Relaxed structures: Fm-3m Al(100) on Pm-3m LaMg(100)

10 cells of Al(100) on 5 of LaMg(100), with [021] along [012]; the film is strained by −0.4% and −0.4% in the plane and +0.5% along its normal. The learned potential PET-MAD placed the film on the substrate, for up to three pairs of terminations. DFT then relaxed up to 6 Å on each side of the interface, with the rest of the substrate held and the rest of the film rigid, and the same atoms of each slab alone.

The interface (Al60La15Mg15), relaxed in r2SCAN+rVV10:
90
Lattice="3.9634 7.9269 0 -7.9269 3.9634 0 0 0 35.84" pbc="T T F"
Mg -1.98 1.974 6.602
Mg -5.943 5.938 6.602
Mg -1.979 5.938 6.602
Mg 1.984 5.938 6.602
Mg -1.979 9.901 6.602
La -3.963 3.959 8.577
La 0 3.959 8.577
La -3.963 7.923 8.577
La 0 7.923 8.577
La -3.963 11.886 8.577
Mg -1.979 1.979 10.561
Mg -5.943 5.942 10.561
Mg -1.979 5.942 10.561
Mg 1.984 5.942 10.561
Mg -1.979 9.906 10.561
La 0.037 3.93 12.498
La -3.929 3.995 12.497
La 3.935 7.892 12.498
La -0.03 7.957 12.498
La -3.959 7.926 12.56
Mg -6.044 5.849 14.418
Mg -1.881 5.84 14.419
Mg 1.89 6.049 14.42
Mg -1.872 10.005 14.421
Mg -1.979 1.982 14.537
La -3.958 7.928 16.158
La 0.226 4.045 16.691
La -4.036 4.187 16.694
La -0.215 7.848 16.694
La -3.876 11.674 16.691
Al 2.628 5.409 18.713
Al -2.612 6.492 18.715
Al -5.395 6.589 18.717
Al -2.517 9.276 18.71
Al -3.852 1.947 19.018
Al -0.095 2.024 19.02
Al -2.012 3.864 19.021
Al 2.028 8.037 19.017
Al -5.934 3.968 19.313
Al 0.01 5.947 19.312
Al 1.232 4.163 20.912
Al -4.139 5.187 20.906
Al -1.2 7.747 20.9
Al -3.949 7.934 20.907
Al -3.759 10.681 20.908
Al -1.968 1.987 21.117
Al -4.838 2.509 21.332
Al -1.449 4.86 21.331
Al -7.021 5.435 21.33
Al 1.478 7.043 21.33
Al -2.743 6.412 23.103
Al -5.47 6.73 23.105
Al -2.425 9.139 23.104
Al -5.152 9.457 23.105
Al -0.367 3.169 23.174
Al -3.146 3.588 23.174
Al 3.177 8.317 23.174
Al 0.398 8.736 23.174
Al -5.93 3.972 23.282
Al 0.016 5.953 23.282
Al -1.966 1.989 25.165
Al -4.74 2.386 25.165
Al 1.205 4.367 25.165
Al -1.569 4.764 25.165
Al -4.344 5.16 25.165
Al -7.118 5.557 25.165
Al 1.601 7.142 25.165
Al -1.173 7.538 25.165
Al -3.947 7.935 25.165
Al -3.551 10.709 25.165
Al -0.779 0.403 27.185
Al -0.382 3.177 27.185
Al -3.157 3.574 27.185
Al -5.931 3.97 27.185
Al 0.014 5.952 27.185
Al -2.76 6.348 27.185
Al -5.535 6.745 27.185
Al 0.41 8.726 27.185
Al -2.364 9.123 27.185
Al -5.138 9.519 27.185
Al -1.967 1.986 29.22
Al -4.742 2.383 29.22
Al 1.203 4.364 29.22
Al -1.571 4.761 29.22
Al -4.346 5.157 29.22
Al -7.12 5.554 29.22
Al 1.6 7.139 29.22
Al -1.175 7.535 29.22
Al -3.949 7.932 29.22
Al -3.553 10.706 29.22

The strained slab of Fm-3m Al(100) alone (Al60), relaxed in r2SCAN+rVV10:
60
Lattice="3.9634 7.9269 0 -7.9269 3.9634 0 0 0 24" pbc="T T F"
Al -0.769 0.409 7.059
Al -0.373 3.184 7.059
Al -3.148 3.58 7.059
Al -5.922 3.977 7.059
Al 0.023 5.958 7.059
Al -2.751 6.355 7.059
Al -5.526 6.751 7.059
Al 0.42 8.733 7.059
Al -2.355 9.129 7.059
Al -5.129 9.525 7.059
Al -1.958 1.995 9.03
Al -4.733 2.391 9.03
Al 1.212 4.373 9.03
Al -1.562 4.769 9.03
Al -4.337 5.166 9.03
Al -7.111 5.562 9.03
Al 1.609 7.147 9.03
Al -1.166 7.544 9.03
Al -3.94 7.94 9.03
Al -3.544 10.715 9.03
Al -0.769 0.41 11.049
Al -0.373 3.184 11.049
Al -3.147 3.581 11.049
Al -5.922 3.977 11.049
Al 0.023 5.959 11.049
Al -2.751 6.355 11.049
Al -5.525 6.751 11.049
Al 0.42 8.733 11.049
Al -2.355 9.129 11.049
Al -5.129 9.526 11.049
Al -1.958 1.995 13.013
Al -4.733 2.392 13.013
Al 1.212 4.373 13.013
Al -1.562 4.77 13.013
Al -4.336 5.166 13.013
Al -7.111 5.562 13.013
Al 1.609 7.148 13.013
Al -1.165 7.544 13.013
Al -3.94 7.941 13.013
Al -3.544 10.715 13.013
Al -0.771 0.409 15.032
Al -0.375 3.183 15.032
Al -3.149 3.58 15.032
Al -5.924 3.976 15.032
Al 0.022 5.958 15.032
Al -2.753 6.354 15.032
Al -5.527 6.75 15.032
Al 0.418 8.732 15.032
Al -2.357 9.129 15.032
Al -5.131 9.525 15.032
Al -1.96 1.992 17.067
Al -4.734 2.389 17.067
Al 1.211 4.37 17.067
Al -1.564 4.767 17.067
Al -4.338 5.163 17.067
Al -7.112 5.56 17.067
Al 1.607 7.145 17.067
Al -1.167 7.541 17.067
Al -3.942 7.938 17.067
Al -3.545 10.712 17.067

The interface (Al60La15Mg15), relaxed in r2SCAN+rVV10:
90
Lattice="3.9634 7.9269 0 -7.9269 3.9634 0 0 0 34.56" pbc="T T F"
La -3.967 3.962 6.565
La -0.004 3.962 6.565
La -3.967 7.925 6.565
La -0.004 7.925 6.565
La 3.96 7.925 6.565
Mg -1.983 1.981 8.409
Mg -5.947 5.944 8.409
Mg -1.983 5.944 8.409
Mg 1.98 5.944 8.409
Mg -1.983 9.908 8.409
La -3.968 3.964 10.377
La -0.005 3.964 10.377
La -3.968 7.928 10.377
La -0.005 7.928 10.377
La 3.959 7.928 10.377
Mg 1.399 6.026 12.518
Mg -1.946 1.938 12.601
Mg -5.766 5.933 12.649
Mg -1.935 5.888 12.552
Mg -1.023 9.845 12.892
La -3.867 8.516 13.344
La -3.809 11.422 13.43
La 0.111 3.912 15.104
La -3.331 3.913 15.211
La -0.183 7.279 15.268
Mg -6.168 5.086 15.839
Mg -1.281 1.101 15.873
Mg -2.245 9.907 15.873
Mg 2.716 5.981 15.969
Mg -3.43 7.082 16.002
Al -1.718 5.465 17.753
Al 0.603 2.357 18.048
Al -2.154 2.746 17.99
Al -4.874 3.098 18.042
Al 0.987 5.093 18.01
Al -3.723 11.411 18.029
Al -4.543 5.801 18.112
Al 1.384 7.842 18.068
Al -1.368 8.229 18.066
Al -4.145 8.646 18.2
Al -0.969 1.125 19.974
Al -0.595 3.908 19.982
Al -3.314 4.29 20.007
Al -6.137 4.658 20.008
Al 2.593 6.286 20.019
Al -0.188 6.627 20.005
Al -2.917 7.014 20.002
Al -5.745 7.445 20.035
Al 0.23 9.433 20.018
Al -2.537 9.835 20.023
Al 0.604 2.289 22.03
Al -2.152 2.685 22.033
Al -4.933 3.095 22.032
Al 1.015 5.069 22.039
Al -1.76 5.458 22.033
Al -4.533 5.862 22.03
Al 1.407 7.841 22.035
Al -1.368 8.237 22.039
Al -4.127 8.635 22.025
Al -3.752 11.412 22.023
Al -0.969 1.102 24.016
Al -0.573 3.877 24.016
Al -3.347 4.273 24.016
Al -6.122 4.669 24.016
Al 2.598 6.255 24.016
Al -0.177 6.651 24.016
Al -2.951 7.048 24.016
Al -5.725 7.444 24.016
Al 0.22 9.425 24.016
Al -2.555 9.822 24.016
Al 0.614 2.29 26.036
Al -2.16 2.687 26.036
Al -4.935 3.083 26.036
Al 1.01 5.065 26.036
Al -1.764 5.461 26.036
Al -4.538 5.857 26.036
Al 1.407 7.839 26.036
Al -1.368 8.236 26.036
Al -4.142 8.632 26.036
Al -3.746 11.406 26.036
Al -0.971 1.099 28.071
Al -0.575 3.874 28.071
Al -3.349 4.27 28.071
Al -6.124 4.667 28.071
Al 2.596 6.252 28.071
Al -0.178 6.648 28.071
Al -2.953 7.045 28.071
Al -5.727 7.441 28.071
Al 0.218 9.423 28.071
Al -2.556 9.819 28.071
